Relaxed structures: amorphous SiO2/HfO2 with an oxide layer of 75% Ti and 25% Nd

Each slab has the added oxide between SiO2 below and HfO2 above. Learned potentials melted, quenched and relaxed it. DFT then relaxed only its middle, for up to 12 steps.

A slab (Hf24Nd2O111Si24Ti6), relaxed in r2SCAN:
167
Lattice="10.5 0 0 0 10.5 0 0 0 29" pbc="T T F"
O 3.78 10.468 5.097
O 1.109 0.936 5.176
O 9.047 0.356 5.386
O 6.567 9.819 5.356
O 8.426 7.992 5.514
Si 2.573 0.771 5.856
Si 8.095 9.594 5.888
Si 10.237 1.318 6.011
O 10.096 2.97 6.021
O 6.473 6.124 6.013
Si 5.128 10.182 6.021
O 3.135 2.263 6.195
O 8.878 5.301 6.26
Si 7.968 6.648 6.37
O 5.051 3.951 6.54
O 5.435 1.147 6.703
O 4.681 8.892 6.906
Si 4.541 2.48 6.991
Si 9.962 4.317 6.983
Si 5.628 5.337 7.163
O 0.673 5.413 7.262
O 2.347 10.496 7.292
O 8.275 9.634 7.501
O 10.433 0.871 7.565
O 2.32 7.533 7.681
O 4.578 6.407 7.771
O 7.896 7.128 7.939
Si 3.906 7.888 7.92
O 10.276 7.886 8.144
Si 0.96 6.769 8.156
Si 1.273 0.52 8.396
O 9.624 3.639 8.43
O 6.603 4.826 8.362
Si 8.754 8.41 8.452
O 4.354 2.448 8.597
O 1.939 1.771 9.174
O 4.494 8.346 9.404
Si 3.151 2.712 9.649
O 2.587 4.234 9.683
O 1.079 6.342 9.7
O 0.466 10.285 9.663
Si 6.718 5.013 9.943
Si 9.411 3.501 10.014
O 8.574 8.409 10.039
O 9.287 1.917 10.303
O 6.441 6.554 10.327
O 8.129 4.4 10.452
Si 1.464 5.036 10.549
O 5.537 4.136 10.573
Si 5.396 7.761 10.659
Si 10.108 0.61 10.843
O 0.186 4.089 10.819
O 3.695 2.432 11.16
O 6.42 8.865 11.365
Si 8.068 8.852 11.518
O 4.267 7.146 11.637
O 8.931 10.236 11.628
Si 4.87 3.365 11.792
O 0.682 1.051 11.935
O 1.987 5.574 11.973
O 5.987 2.41 12.477
O 4.343 4.503 12.836
Ti 3.467 6.09 12.865
O 8.454 7.966 12.87
Nd 0.841 0.551 13.999
O 8.654 5.577 14.009
Si 6.161 2.249 14.065
O 4.437 7.572 14.154
O 3.042 0.035 14.32
Si 8.698 7.208 14.317
O 6.987 0.852 14.444
O 2.473 6.041 14.612
O 4.666 2.226 14.659
O 7.098 3.408 14.656
O 9.376 10.14 14.749
O 9.444 2.239 14.803
Ti 8.744 4.104 15.046
Si 8.531 0.923 15.128
O 10.168 7.346 15.058
Si 3.566 1.195 15.26
O 7.519 7.527 15.46
O 2.137 2.047 15.558
O 5.377 5.436 15.581
Ti 3.984 6.784 15.571
O 0.217 4.421 15.742
Hf 1.041 6.323 16.06
Nd 6.275 9.62 16.314
O 4.289 0.664 16.604
O 8.155 4.809 16.65
Ti 6.58 6.084 16.618
O 8.089 0.826 16.696
Ti 1.444 3.338 16.697
O 2.553 7.58 16.719
O 2.581 4.711 16.899
O 5.215 7.621 16.945
O 0.097 3.006 18.079
O 0.3 6.044 18.125
O 2.575 2.585 18.227
O 5.698 5.431 18.192
O 2.464 9.868 18.313
Hf 3.591 8.149 18.443
O 7.626 9.44 18.362
O 5.041 9.738 18.408
O 5.136 2.644 18.524
O 8.066 6.526 18.468
O 10.086 9.602 18.532
Hf 8.804 0.792 18.618
O 8.122 2.747 18.612
Hf 3.848 4.33 18.649
Hf 9.081 4.551 18.615
Hf 3.803 0.949 18.679
O 3.201 6.221 18.909
Ti 8.866 8.082 19.094
Hf 1.144 2.679 19.889
Hf 6.529 2.781 19.942
Hf 1.362 6.16 19.903
Hf 1.122 9.782 19.862
Hf 6.437 6.192 19.956
O 2.19 8.07 20.037
Hf 6.281 9.642 19.981
O 7.453 0.856 20.074
O 2.346 4.305 20.103
O 7.64 4.575 20.134
O 2.271 0.997 20.175
O 10.203 1.068 20.228
O 5.03 7.87 20.213
O 10.303 4.471 20.302
O 10.214 7.803 20.348
O 4.965 0.847 20.402
O 5.075 4.474 20.411
O 7.588 8.011 20.419
O 0.886 2.686 22.023
O 6.139 2.686 22.029
O 0.889 6.182 22.022
O 6.139 6.188 22.03
O 0.888 9.683 22.023
O 6.142 9.683 22.028
O 3.614 2.689 22.225
O 8.86 2.687 22.217
O 3.612 6.19 22.224
O 8.862 6.19 22.216
O 3.611 9.691 22.225
O 8.863 9.687 22.217
Hf 4.728 0.939 22.517
Hf 9.977 0.939 22.505
Hf 4.728 4.441 22.514
Hf 9.976 4.438 22.503
Hf 4.726 7.941 22.516
Hf 9.978 7.938 22.504
Hf 2.14 2.688 23.61
Hf 7.393 2.686 23.611
Hf 2.14 6.186 23.61
Hf 7.395 6.188 23.611
Hf 2.138 9.687 23.611
Hf 7.396 9.685 23.611
O 0.847 0.938 23.978
O 3.287 0.939 24.04
O 6.101 0.937 23.986
O 8.543 0.937 24.033
O 0.847 4.439 23.978
O 3.288 4.438 24.038
O 6.1 4.441 23.986
O 8.541 4.438 24.03
O 0.846 7.938 23.978
O 3.286 7.938 24.039
O 6.1 7.943 23.985
O 8.543 7.936 24.034

A slab (Hf24Nd2O111Si24Ti6), relaxed in r2SCAN:
167
Lattice="10.5 0 0 0 10.5 0 0 0 29" pbc="T T F"
O 0.8 4.905 5.242
O 2.121 7.28 5.226
O 3.674 9.359 5.532
O 4.831 1.484 5.636
O 0.813 2.128 5.588
O 10.127 7.461 5.597
O 3.021 3.514 5.703
Si 0.868 6.426 5.81
O 6.137 9.443 5.867
Si 1.425 3.586 5.991
O 0.05 10.174 6
Si 4.831 10.38 6.11
Si 3.241 7.932 6.198
Si 4.372 2.923 6.392
O 5.405 4.219 6.376
O 4.287 6.705 6.383
O 6.742 6.724 6.619
Si 9.913 8.779 6.551
Si 0.687 0.964 6.738
O 8.355 8.876 6.781
Si 6.857 8.357 6.863
Si 5.452 5.758 6.989
O 1.055 6.288 7.429
O 2.126 0.716 7.48
O 1.073 3.748 7.566
O 2.691 8.242 7.716
O 4.603 10.493 7.702
O 4.023 2.496 7.935
O 10.264 1.556 7.961
O 0.096 8.623 8.013
Si 3.498 0.993 8.333
Si 1.317 7.613 8.319
O 6.269 8.581 8.349
O 5.309 5.519 8.596
Si 0.381 2.865 8.72
O 10.127 3.886 9.803
Si 6.906 8.252 9.805
O 3.476 0.748 9.888
O 1.449 2.445 9.907
O 1.269 7.388 9.893
Si 6.006 5.413 10.046
O 7.028 6.68 10.053
O 8.297 9.091 10.084
O 6.898 4.192 10.594
O 2.068 4.821 10.835
Si 0.89 3.683 10.886
O 4.718 5.582 11.042
O 3.995 3.083 11.248
Si 3.599 1.522 11.289
O 6.308 8.773 11.317
Si 1.446 7.928 11.407
Si 3.513 4.622 11.547
O 1.096 9.537 11.51
Si 7.835 9.527 11.595
O 2.954 7.653 11.83
O 7.482 0.577 11.853
O 4.784 0.652 11.986
O 2.29 1.307 12.17
O 0.569 3.392 12.419
O 0.322 7.252 12.405
Ti 7.176 4.003 12.46
Si 1.511 0.02 12.732
Si 6.158 0.904 12.779
O 8.753 8.942 12.759
O 3.351 4.865 13.133
O 6.306 2.464 13.172
Nd 4.509 8.351 13.167
O 8.585 3.717 13.371
O 6.566 5.485 13.383
O 0.218 0.603 13.53
Si 9.786 7.876 13.492
O 2.549 9.732 13.71
O 6.124 10.258 13.916
O 8.841 6.723 14.075
Ti 0.587 3.125 14.261
Si 7.368 6.276 14.589
Ti 2.662 5.265 14.747
O 0.047 8.698 14.683
O 2.24 2.666 14.806
O 2.73 7.061 14.762
O 6.449 7.624 14.834
O 0.88 4.811 14.998
Ti 9.977 0.259 15.223
O 9.792 2.113 15.263
Nd 7.437 2.709 15.37
O 5.099 2.011 15.47
Hf 2.189 8.835 15.543
O 4.206 9.137 15.625
O 7.606 5.23 15.814
Hf 6.14 9.411 15.839
O 8.06 0.022 15.919
O 3.959 4.658 15.945
O 1.042 0.057 16.113
Ti 3.71 2.787 16.121
O 7.141 3.196 17.5
O 6.801 8.455 17.522
O 2.122 3.365 17.574
O 2.122 8.629 17.553
O 5.79 0.241 17.665
O 9.77 6.249 17.7
O 4.571 3.057 17.825
O 9.724 3.755 17.809
O 2.695 6.002 17.831
O 9.695 0.971 17.871
Hf 8.06 5.066 17.88
O 9.73 9.042 17.903
O 3.037 0.634 18.04
O 6.02 5.736 17.971
Hf 0.879 4.984 18.111
Ti 4.329 5.08 18.137
Hf 8.041 10.245 18.131
Hf 0.929 10.347 18.21
Si 4.487 0.146 18.662
Hf 6.235 2.652 19.233
Hf 9.648 2.437 19.303
Hf 2.776 2.491 19.272
Hf 6.243 7.542 19.265
Hf 2.603 7.611 19.271
Hf 9.697 7.618 19.301
O 7.767 1.315 19.425
O 7.957 6.513 19.434
O 1.015 1.398 19.517
O 4.393 6.673 19.483
O 4.428 9.223 19.477
O 0.928 6.526 19.572
O 4.636 1.343 19.764
O 0.947 3.886 19.787
O 7.904 3.904 19.76
O 4.316 4.075 19.809
O 0.999 9.093 19.811
O 7.884 9.063 19.784
O 2.684 2.759 21.409
O 6.181 2.76 21.411
O 9.683 2.755 21.413
O 2.683 8.007 21.425
O 6.182 8.008 21.425
O 9.682 8.004 21.423
O 2.684 0.033 21.612
O 6.186 0.033 21.614
O 9.684 0.027 21.617
O 2.683 5.285 21.61
O 6.189 5.285 21.614
O 9.686 5.283 21.61
Hf 0.934 4.17 21.895
Hf 4.434 4.173 21.895
Hf 7.936 4.17 21.898
Hf 0.935 9.418 21.908
Hf 4.434 9.42 21.908
Hf 7.933 9.418 21.91
Hf 2.685 1.509 22.994
Hf 6.185 1.508 22.995
Hf 9.685 1.504 22.997
Hf 2.685 6.752 23.004
Hf 6.186 6.754 23.006
Hf 9.686 6.751 23.004
O 0.935 0.36 23.427
O 4.435 0.362 23.425
O 7.935 0.359 23.43
O 0.937 2.799 23.366
O 4.431 2.801 23.366
O 7.93 2.797 23.367
O 0.934 5.605 23.426
O 4.434 5.606 23.424
O 7.94 5.604 23.428
O 0.935 8.046 23.38
O 4.433 8.046 23.38
O 7.93 8.045 23.381

A slab (Hf24Nd2O111Si24Ti6), relaxed in r2SCAN:
167
Lattice="10.5 0 0 0 10.5 0 0 0 29" pbc="T T F"
O 8.537 1.519 5.215
O 7.318 6.586 5.317
O 7.627 9.33 5.251
O 9.685 7.836 5.447
O 8.149 4.062 5.49
O 0.241 3.421 5.558
O 1.026 5.926 5.721
Si 7.677 0.293 5.946
Si 9.214 2.897 5.874
O 5.529 4.662 5.862
Si 8.112 7.9 5.881
O 2.837 4.144 6.109
Si 7.079 5.138 6.051
Si 0.442 7.311 6.3
O 6.146 0.677 6.379
Si 1.261 4.443 6.359
O 1.574 8.473 6.566
Si 4.309 4.074 6.788
O 4.557 2.524 7.1
O 8.451 0.153 7.364
O 9.367 2.627 7.472
O 7.882 7.853 7.502
O 7.405 5.312 7.643
Si 5.653 1.527 7.698
O 10.353 6.924 7.751
O 3.285 7.091 7.863
Si 2.449 8.462 7.949
O 0.984 4.418 7.979
Si 8.473 1.536 8.232
O 4.376 4.827 8.222
O 7.002 2.208 8.302
O 3.362 9.729 8.297
Si 7.291 6.694 8.491
O 5.745 7.101 8.64
Si 4.351 6.326 8.798
O 4.897 1.026 9.017
O 1.525 8.316 9.247
Si 0.119 7.522 9.274
O 9.162 0.985 9.593
Si 0.666 4.556 9.6
Si 4.023 10.344 9.628
O 8.046 6.662 9.895
O 9.714 8.743 9.896
O 0.354 6.122 10.065
O 2.085 4.083 10.248
O 3.933 5.991 10.321
O 10.016 3.704 10.367
O 5.173 9.581 10.5
Si 9.212 10.16 10.532
O 2.809 0.118 10.672
Si 3.343 4.653 11.048
O 7.698 9.852 10.963
O 4.324 3.381 11.38
Si 7.523 6.329 11.402
O 6.029 6.991 11.539
Si 6.271 10.225 11.537
O 7.637 4.74 11.595
O 6.065 1.333 11.731
O 10.035 0.132 11.849
Ti 9.198 3.79 12.091
Si 2.968 10.253 12.264
Si 4.857 2.211 12.382
O 3.558 8.752 12.429
O 2.887 5.314 12.452
O 8.44 6.975 12.6
O 3.794 1.048 12.815
O 8.605 2.353 12.838
Ti 5.147 7.86 12.862
O 6.086 9.404 12.951
O 0.348 3.999 13.146
O 1.656 10.251 13.186
Si 0.113 0.169 13.342
O 5.212 2.927 13.809
Ti 2.331 6.265 13.848
O 0.823 7.293 13.922
O 6.165 6.657 14.062
O 8.419 4.641 14.201
O 9.886 9.515 14.246
Ti 8.013 6.314 14.259
O 0.14 1.467 14.367
O 3.822 7.138 14.408
Ti 1.242 3.487 14.599
Si 0.011 8.206 14.969
O 2.3 4.959 15.073
Nd 8.589 2.564 15.164
O 2.657 2.293 15.318
Ti 4.432 2.79 15.463
O 9.229 7.248 15.463
Hf 5.117 6.452 15.811
O 0.108 3.652 15.975
O 5.365 1.463 16.171
O 7.198 6.246 16.248
O 5.17 4.374 16.27
O 0.877 8.642 16.262
O 5.355 8.264 16.446
Nd 1.024 0.872 16.648
O 9.196 0.968 16.814
Si 8.254 7.178 17.062
O 8.863 8.663 17.369
O 9.002 3.448 17.927
O 1.452 6.227 17.899
O 9.354 6.256 17.923
O 4.428 6.266 17.983
O 1.303 2.681 18.121
O 3.969 2.818 18.087
Hf 0.296 4.388 18.072
O 3.851 9.966 18.131
Hf 5.202 1.085 18.175
Hf 0.343 7.975 18.21
Hf 5.384 4.332 18.383
Hf 5.458 8.47 18.355
O 6.656 10.143 18.438
Hf 8.819 10.449 18.394
O 7.16 7.342 18.488
O 0.326 10.016 18.451
O 6.533 2.543 18.583
Hf 2.892 6.284 19.428
O 7.005 4.839 19.494
O 1.915 8.107 19.52
Hf 8.191 3.065 19.636
Hf 2.672 2.796 19.713
O 1.765 4.603 19.683
Hf 8.338 6.333 19.834
O 9.003 1.24 19.917
Hf 2.8 9.913 19.902
O 1.839 1.054 19.987
O 4.264 4.598 20.021
O 9.604 4.68 20.043
O 9.636 7.919 19.976
O 4.385 8.086 20.038
O 4.384 1.103 20.07
O 0.928 2.861 21.677
O 6.176 2.866 21.657
O 0.927 6.365 21.68
O 6.174 6.37 21.659
O 0.928 9.868 21.678
O 6.173 9.877 21.655
O 3.646 2.868 21.86
O 8.901 2.863 21.864
O 3.644 6.37 21.857
O 8.901 6.366 21.867
O 3.644 9.869 21.858
O 8.9 9.865 21.863
Hf 4.763 1.119 22.139
Hf 4.762 4.619 22.14
Hf 4.761 8.121 22.138
Hf 10.018 1.114 22.159
Hf 10.016 4.614 22.162
Hf 10.017 8.117 22.162
Hf 7.424 2.864 23.245
Hf 7.424 6.367 23.246
Hf 7.424 9.868 23.244
Hf 2.183 2.865 23.259
Hf 2.183 6.367 23.259
Hf 2.183 9.867 23.26
O 0.887 1.118 23.636
O 6.131 1.123 23.616
O 0.886 4.616 23.636
O 6.13 4.621 23.613
O 0.887 8.118 23.637
O 6.131 8.126 23.609
O 3.332 1.116 23.677
O 8.573 1.113 23.678
O 3.33 4.618 23.674
O 8.57 4.614 23.677
O 3.331 8.117 23.676
O 8.571 8.117 23.679

A slab (Hf24Nd2O111Si24Ti6), relaxed in r2SCAN:
167
Lattice="10.5 0 0 0 10.5 0 0 0 29" pbc="T T F"
O 0.289 7.352 5.264
O 8.168 8.371 5.262
O 7.539 0.433 5.422
O 5.524 9.154 5.394
O 8.546 5.795 5.471
O 2.95 8.216 5.469
O 7.878 3.098 5.798
Si 9.219 7.242 5.797
Si 7.068 9.426 5.864
O 3.415 0.221 6.124
Si 4.06 9.236 6.123
O 9.895 1.526 6.191
O 10.325 4.081 6.169
Si 1.636 7.568 6.19
Si 8.265 1.59 6.299
O 1.94 2.366 6.317
Si 8.732 4.411 6.29
Si 0.412 2.685 6.734
O 2.099 6.208 6.963
Si 2.875 1.327 7.168
O 9.375 7.399 7.414
O 1.203 8.597 7.38
O 7.112 9.356 7.496
O 4.313 8.902 7.674
O 4.19 2.051 7.814
O 8.316 4.594 7.834
O 7.849 1.303 7.878
O 9.588 9.929 8.128
Si 10.303 8.498 8.177
O 1.874 0.763 8.358
O 0.317 2.795 8.363
O 5.764 4.244 8.363
O 3.12 4.274 8.388
Si 2.657 5.803 8.437
Si 8.041 10.284 8.463
Si 4.426 3.384 8.716
O 3.954 6.67 8.893
Si 7.195 4.688 8.967
Si 4.317 8.242 9.1
Si 1.039 1.738 9.374
O 1.446 5.862 9.545
O 7.188 6.172 9.606
O 0.069 8.031 9.736
O 5.705 8.261 9.88
O 3.269 9.123 9.954
O 7.65 10.211 10.006
O 7.633 3.668 10.121
O 10.458 0.901 10.251
O 4.506 3.011 10.282
O 2.015 2.361 10.478
Si 0.824 6.887 10.635
Si 6.505 7.123 10.722
Si 3.353 2.612 11.387
O 2.207 7.359 11.463
O 7.593 8.02 11.544
Si 2.737 8.927 11.45
Si 7.811 9.61 11.493
Si 0.135 0.196 11.688
Si 7.821 3.58 11.689
O 1.446 9.809 11.692
O 5.593 6.366 11.778
O 10.462 6.428 11.925
O 9.177 2.74 11.959
O 9.318 9.825 12.005
O 3.809 1.275 12.185
O 6.68 2.593 12.288
O 3.045 3.863 12.337
O 7.839 4.974 12.495
O 6.801 10.422 12.499
O 3.793 9.017 12.63
Nd 3.755 5.848 12.823
O 0.295 1.135 13.007
Si 6.804 1.343 13.275
Si 9.663 2.205 13.4
Ti 4.094 0.119 13.653
Ti 10.463 6.819 13.781
O 8.279 1.443 14.12
O 5.498 4.646 14.092
Ti 7.08 5.52 14.098
O 5.584 1.505 14.317
O 10.06 3.411 14.305
O 0.551 8.445 14.312
O 2.637 0.358 14.584
O 8.911 6.425 14.65
O 0.908 5.653 14.81
O 4.98 9.437 14.843
O 3.525 6.427 15.088
O 7.617 4.199 15.263
O 6.413 6.953 15.298
Hf 1.219 9.846 15.544
Hf 5.66 3.298 15.62
O 10.447 0.973 15.723
O 3.699 3.606 15.736
Hf 9.643 4.575 15.843
Ti 2.522 4.971 15.868
Hf 4.571 8.002 15.985
Ti 8.451 0.854 16.223
O 8.287 9.54 16.183
O 1.018 3.733 16.523
O 2.84 8.984 16.626
O 6.802 1.467 16.681
Hf 7.67 7.703 16.698
O 9.209 2.941 17.125
Ti 0.465 2.152 17.186
O 5.835 4.322 17.328
O 9.025 5.971 17.263
O 0.388 9.25 17.32
O 5.964 8.425 17.409
O 2.537 5.635 17.476
O 2.011 0.984 17.644
O 9.342 0.708 17.97
Hf 2.16 9.233 18.553
O 8.335 7.895 18.731
Nd 5.86 0.561 18.785
Hf 9.668 9.361 18.921
O 3.333 7.8 19.049
O 4.377 2.475 19.085
O 0.536 2.468 19.152
Hf 5.785 4.099 19.208
O 7.13 2.518 19.346
Hf 9.339 6.174 19.257
O 0.557 7.693 19.263
Hf 2.547 1.739 19.418
Hf 2.342 6.167 19.352
Hf 8.989 1.947 19.496
O 3.628 10.469 19.586
O 7.933 0.001 19.798
O 4.038 5.063 19.833
O 7.644 5.105 19.775
O 0.524 5.155 19.801
O 0.725 10.319 19.845
O 2.332 1.188 21.45
O 5.828 1.185 21.448
O 9.331 1.183 21.448
O 2.324 6.436 21.444
O 5.831 6.434 21.446
O 9.333 6.433 21.446
O 2.33 3.91 21.639
O 5.831 3.908 21.64
O 9.331 3.905 21.635
O 2.331 9.162 21.64
O 5.83 9.158 21.638
O 9.331 9.157 21.637
Hf 0.58 5.027 21.928
Hf 4.08 5.026 21.927
Hf 7.582 5.025 21.928
Hf 0.582 10.278 21.931
Hf 4.081 10.279 21.932
Hf 7.581 10.276 21.93
Hf 2.33 2.442 23.032
Hf 5.83 2.44 23.031
Hf 9.331 2.441 23.03
Hf 2.329 7.69 23.028
Hf 5.83 7.691 23.028
Hf 9.331 7.69 23.029
O 7.58 1.149 23.4
O 0.581 1.15 23.403
O 4.081 1.151 23.404
O 0.58 6.399 23.402
O 4.076 6.401 23.395
O 7.582 6.399 23.398
O 0.578 3.592 23.457
O 4.08 3.592 23.457
O 7.582 3.591 23.458
O 0.579 8.841 23.458
O 4.081 8.841 23.457
O 7.58 8.84 23.457

A slab (Hf24Nd2O111Si24Ti6), relaxed in r2SCAN:
167
Lattice="10.5 0 0 0 10.5 0 0 0 29" pbc="T T F"
O 8.62 4.161 5.23
O 5.714 4.137 5.423
O 0.747 5.16 5.388
O 2.702 7.331 5.516
O 5.277 7.773 5.702
O 7.341 6.293 5.839
O 3.892 2.138 5.85
Si 7.195 4.681 5.901
Si 10.064 4.243 6.05
O 3.81 9.864 6.027
O 3.202 4.806 6.139
Si 2.022 5.938 6.105
Si 4.367 3.67 6.273
Si 3.845 8.242 6.27
O 0.061 2.708 6.399
O 7.486 8.92 6.488
Si 6.628 7.547 6.556
O 9.301 0.423 6.669
Si 3.911 0.792 6.808
Si 8.727 9.537 7.32
O 7.202 4.192 7.439
O 9.757 8.275 7.402
Si 9.943 1.676 7.523
O 9.688 4.899 7.501
O 1.394 6.51 7.488
O 2.667 0.768 7.819
O 5.21 1.019 7.804
O 4.679 3.568 7.862
O 3.847 7.892 7.874
O 6.277 7.185 8.123
Si 0.535 7.675 8.208
Si 8.517 4.153 8.358
O 8.979 2.593 8.475
O 1.433 8.998 8.452
O 0.371 0.977 8.655
Si 5.148 2.332 8.791
O 8.257 10.079 8.77
Si 1.675 0.043 8.856
Si 4.896 7.31 8.981
O 6.516 2.709 9.569
O 8.301 4.999 9.692
O 4.601 5.829 9.676
O 0.194 7.041 9.663
O 4.002 2.332 9.936
O 4.466 8.142 10.308
O 1.996 0.14 10.415
O 6.731 9.007 10.386
Si 7.986 9.998 10.369
O 4.562 0.072 10.915
O 7.577 0.91 10.995
O 2.374 6.16 11.038
Si 7.022 2.39 11.088
Si 0.762 6.422 11.055
Si 3.939 5.694 11.175
Si 5.346 9.183 11.162
Si 8.655 4.875 11.26
O 10.256 5.162 11.428
Si 4.154 2.686 11.505
O 8.997 9.466 11.523
Si 3.089 0.217 11.582
O 8.219 3.342 11.633
O 3.709 4.19 11.746
O 5.695 2.528 12.023
O 7.709 5.859 12.117
O 0.589 7.48 12.24
O 3.118 1.694 12.293
O 5.027 6.236 12.31
O 5.511 9.067 12.713
O 2.778 9.565 12.651
Si 9.154 9.867 13.118
O 0.216 10.44 13.132
Si 6.446 6.084 13.151
Ti 1.213 8.823 13.244
O 8.243 0.483 13.816
O 6.818 7.378 14.044
O 9.282 8.546 14.069
O 6.425 4.8 14.189
Ti 5.675 9.142 14.528
Nd 0.697 1.738 14.614
O 2.128 3.523 14.698
O 5.658 0.402 14.899
O 1.522 8.378 14.876
O 9.811 3.685 14.953
O 4.206 8.418 15.279
Nd 4.293 3.877 15.467
Ti 8.306 7.745 15.5
Hf 8.03 4.419 15.568
Hf 7.501 0.772 15.727
O 2.321 0.506 15.752
O 7.176 9.17 15.756
O 7.068 2.739 15.897
Hf 0.958 4.667 15.904
O 9.639 6.008 15.931
Ti 2.761 9.194 16.043
O 9.574 1.166 16.137
O 2.772 5.607 16.088
O 7.093 6.328 16.345
O 1.187 3.012 17.185
O 8.983 8.222 17.156
O 4.163 2.473 17.261
O 2 8.111 17.371
O 3.947 10.036 17.489
O 4.759 4.925 17.605
O 8.102 4.576 17.662
O 8.013 0.231 17.793
Hf 2.736 1.156 17.778
O 0.928 0.071 17.896
Ti 9.765 0.895 17.946
O 0.901 5.495 17.881
Ti 6.3 6.106 18.011
Hf 3.038 6.347 17.998
Hf 9.445 6.323 18.047
O 4.914 7.375 18.125
O 7.56 7.089 18.91
O 9.705 2.438 18.971
Hf 4.56 3.464 19.099
Hf 1.018 3.786 19.124
Hf 8.135 9.061 19.089
O 6.249 2.394 19.214
Hf 1.157 8.926 19.198
Hf 4.412 9.049 19.202
Hf 7.895 3.431 19.312
O 10.101 7.698 19.333
O 2.663 2.479 19.359
O 2.833 4.97 19.528
O 6.282 4.924 19.627
O 2.806 7.711 19.603
O 6.278 9.735 19.614
O 9.711 4.914 19.68
O 9.743 10.217 19.652
O 2.804 10.329 19.672
O 1.033 3.79 21.304
O 4.532 3.795 21.302
O 8.04 3.79 21.304
O 1.037 9.039 21.312
O 4.535 9.044 21.31
O 8.044 9.039 21.313
O 1.032 1.067 21.507
O 4.534 1.069 21.502
O 8.037 1.066 21.506
O 1.035 6.318 21.505
O 4.536 6.322 21.497
O 8.037 6.319 21.502
Hf 2.786 5.207 21.786
Hf 6.285 5.208 21.785
Hf 9.786 5.205 21.79
Hf 2.783 10.456 21.794
Hf 6.284 10.457 21.794
Hf 9.786 10.454 21.798
Hf 1.033 2.545 22.892
Hf 4.533 2.545 22.886
Hf 8.034 2.542 22.89
Hf 1.036 7.79 22.896
Hf 4.537 7.792 22.892
Hf 8.039 7.789 22.895
O 2.784 1.399 23.317
O 6.282 1.399 23.314
O 9.782 1.397 23.32
O 2.783 3.84 23.261
O 6.282 3.839 23.256
O 9.784 3.838 23.266
O 2.789 6.645 23.314
O 6.286 6.645 23.313
O 9.785 6.644 23.318
O 2.784 9.088 23.268
O 6.287 9.088 23.266
O 9.789 9.086 23.275
